Relaxed structures from a DFT study of the aqueous equilibrium [Sb(OH)3] + C2H8O7P2 ⇌ [Sb(C2H6O7P2)(OH)(H2O)2]; ligand, in any protonation state: 1-hydroxyethane-1,1-diphosphonate

They can include metastable forms and fragments. Learned potentials proposed many of the starting structures.

A dissolved species (2 C, 11 H, 10 O, 2 P and 1 Sb atoms, singlet), relaxed in B3LYP-D4 in a continuum of water:
26
pbc="F F F"
Sb 0.3 1.689 0.994
O -0.694 1.274 -0.827
P -1.174 -0.068 -1.445
O -1.897 0.044 -2.736
O -2.107 -0.768 -0.359
C 0.331 -1.14 -1.649
C 1.18 -0.574 -2.796
O -0.105 -2.473 -1.924
P 1.408 -1.273 -0.144
O 1.637 0.182 0.343
O 2.633 -2.05 -0.442
O 0.553 -2.006 0.984
H 2.065 -1.205 -2.955
H 1.511 0.451 -2.577
H 0.586 -0.557 -3.722
O 1.61 1.267 3.142
O -0.817 0.171 1.79
O -1.889 2.945 1.381
H -1.849 -0.515 0.568
H -0.386 -2.529 -2.852
H -0.02 -1.371 1.489
H 1.39 0.404 3.532
H 1.388 1.919 3.827
H -1.162 0.374 2.675
H -1.854 3.473 2.197
H -2.637 2.336 1.506

A dissolved species (2 C, 9 H, 9 O, 2 P and 1 Sb atoms, singlet), relaxed in B3LYP-D4 in a continuum of water:
23
pbc="F F F"
Sb 2.52 0.188 -0.381
O -0.547 2.824 -0.525
P -0.53 1.383 -0.862
O 0.822 0.799 -1.385
O -1.569 1.104 -2.041
C -1.057 0.296 0.54
C -2.477 0.651 0.983
O -1.08 -1.052 0.075
P 0.142 0.527 1.964
O 1.503 0.927 1.328
O 0.337 -0.931 2.588
O -0.362 1.459 2.997
H -2.765 0.025 1.84
H -2.551 1.706 1.274
H -3.176 0.458 0.157
O 1.658 -1.552 0.179
O 2.719 -0.885 -2.556
H -0.166 -1.388 -0.058
H 3.399 -1.581 -2.57
H -1.57 0.193 -2.386
H 1.981 -2.322 -0.32
H 1.896 -1.318 -2.844
H 0.873 -1.51 2.002

A dissolved species (2 C, 9 H, 9 O, 2 P and 1 Sb atoms, singlet), relaxed in B3LYP-D4 in a continuum of water:
23
pbc="F F F"
Sb 1.68 0.679 -0.741
O 1.741 0.526 1.376
P 0.489 -0.167 2.006
O 0.043 0.314 3.333
O 0.846 -1.722 2.057
C -0.732 -0.014 0.621
C -1.986 -0.848 0.827
O 0.012 -0.478 -0.519
P -1.084 1.755 0.2
O 0.335 2.243 -0.242
O -1.946 1.687 -1.142
O -1.783 2.55 1.234
H -2.634 -0.782 -0.06
H -1.719 -1.901 0.991
H -2.545 -0.484 1.701
O 2.52 -1.765 -0.217
O 0.204 1.072 -2.886
H 1.432 -1.984 1.307
H 0.534 1.783 -3.46
H 2.339 -2.384 -0.944
H -1.387 1.453 -1.922
H 3.48 -1.816 -0.069
H 0.161 0.283 -3.452

A dissolved species (2 C, 11 H, 10 O, 2 P and 1 Sb atoms, singlet), relaxed in B3LYP-D4 in a continuum of water:
26
pbc="F F F"
Sb -0.803 1.289 1.28
O 0.38 -0.464 1.442
P 1.08 -1.535 0.581
O 2.445 -0.931 0.006
O 1.4 -2.791 1.301
C -0.004 -1.817 -0.89
C -1.221 -2.648 -0.465
O 0.807 -2.511 -1.841
P -0.573 -0.231 -1.656
O -1.421 0.504 -0.583
O -1.263 -0.507 -2.94
O 0.738 0.652 -1.869
H -1.878 -2.816 -1.332
H -1.8 -2.138 0.317
H -0.887 -3.622 -0.082
O 0.673 2.202 0.22
O -2.112 3.204 0.229
O 0.777 1.826 3.242
H 0.238 -2.83 -2.562
H 1.676 1.494 3.075
H -1.68 3.516 -0.584
H 2.332 -0.201 -0.633
H 1.509 2.232 0.715
H 0.883 2.784 3.367
H -2.129 3.977 0.817
H 0.833 1.363 -1.153

A dissolved species with 12 outer waters (2 C, 35 H, 22 O, 2 P and 1 Sb atoms, singlet), relaxed in B3LYP-D4 in a continuum of water:
62
pbc="F F F"
Sb -1.53 0.712 1.18
O -0.322 -1.026 1.39
P 0.599 -1.854 0.479
O 1.675 -0.825 -0.067
O 1.219 -3.02 1.179
C -0.424 -2.399 -0.971
C -1.395 -3.488 -0.489
O 0.472 -2.909 -1.964
P -1.423 -1.008 -1.7
O -2.241 -0.373 -0.56
O -2.228 -1.528 -2.847
O -0.416 0.105 -2.229
H -2.021 -3.83 -1.325
H -2.051 -3.111 0.307
H -0.824 -4.344 -0.104
O -0.106 1.541 -0.046
O -2.769 2.577 0.011
O 0.06 1.341 2.905
H -0.038 -3.304 -2.721
H 0.982 1.057 2.658
H -2.715 2.444 -0.971
H 2.227 -1.098 -0.876
H 0.787 1.289 0.245
H 0.117 2.334 3.019
H -2.198 3.361 0.177
H -0.168 0.745 -1.49
O -0.559 4.228 0.465
H -0.215 3.358 0.163
H -0.219 4.901 -0.169
O 2.581 0.489 2.323
H 2.538 -0.337 2.87
H 2.489 0.165 1.407
O 2.126 -1.868 3.668
H 1.288 -1.563 4.088
H 1.838 -2.378 2.882
O 0.467 3.981 3.017
H 0.14 4.197 2.111
H 1.436 3.836 2.915
O -2.556 2.229 -2.706
H -2.347 3.053 -3.172
H -1.779 1.659 -2.843
O -0.225 -0.769 4.719
H -0.207 0.065 4.198
H -0.163 -0.491 5.645
O -1.089 -3.73 -4.026
H -1.633 -2.94 -3.801
H -0.7 -3.533 -4.892
O 3.128 3.179 2.834
H 3.668 3.528 2.109
H 3.019 2.222 2.636
O 2.869 -1.615 -2.224
H 2.054 -2.126 -2.431
H 2.911 -0.91 -2.888
O 2.154 -4.908 -0.678
H 1.636 -4.43 -1.353
H 1.954 -4.371 0.117
O -4.686 -2.726 -2.394
H -5.343 -2.115 -2.756
H -3.822 -2.281 -2.55
O 0.342 6.202 -1.256
H 0.397 5.914 -2.181
H 1.242 6.495 -1.041

A dissolved species with 12 outer waters (2 C, 33 H, 21 O, 2 P and 1 Sb atoms, singlet), relaxed in B3LYP-D4 in a continuum of water:
59
pbc="F F F"
Sb 2.04 -0.398 -0.621
O -1.154 2.265 0.551
P -1.035 0.915 -0.063
O 0.303 0.664 -0.802
O -2.159 0.67 -1.146
C -1.238 -0.451 1.166
C -2.523 -0.254 1.972
O -1.362 -1.684 0.452
P 0.229 -0.529 2.305
O 1.504 -0.544 1.433
O 0.133 -1.928 3.017
O 0.193 0.579 3.31
H -2.631 -1.064 2.708
H -2.516 0.706 2.5
H -3.389 -0.282 1.295
O 1.01 -2.186 -0.715
O 1.552 -0.285 -2.975
H -0.535 -1.924 -0.042
H 2.084 -0.941 -3.501
H -1.846 0.169 -1.967
H 0.988 -2.552 -1.614
H 0.593 -0.468 -3.141
H 0.507 -2.712 2.456
O 1.118 -3.779 1.548
H 1.147 -3.308 0.682
H 0.458 -4.509 1.432
O 2.105 2.537 2.775
H 1.471 1.822 3.011
H 1.551 3.352 2.784
O -1.136 1.886 -4.695
H -0.332 2.236 -4.226
H -1.862 2.469 -4.428
O 2.73 2.114 0.217
H 3.684 2.25 0.115
H 2.536 2.252 1.19
O 0.289 4.641 2.831
H -0.379 4.043 3.252
H 0.472 5.321 3.497
O -2.789 -3.833 1.365
H -3.526 -3.949 0.747
H -2.31 -3.03 1.047
O 0.82 3.787 -0.905
H 0.051 3.4 -0.439
H 1.578 3.292 -0.519
O -1.404 2.743 3.865
H -1.495 2.758 4.829
H -0.883 1.928 3.669
O -0.812 -5.703 1.325
H -0.806 -6.156 0.468
H -1.593 -5.093 1.292
O -1.185 -0.41 -3.322
H -1.251 0.386 -3.922
H -1.651 -1.134 -3.769
O 3.102 -2.045 -4.296
H 2.724 -2.385 -5.123
H 3.255 -2.835 -3.754
O 1.159 2.562 -3.399
H 0.992 2.984 -2.522
H 1.424 1.643 -3.198
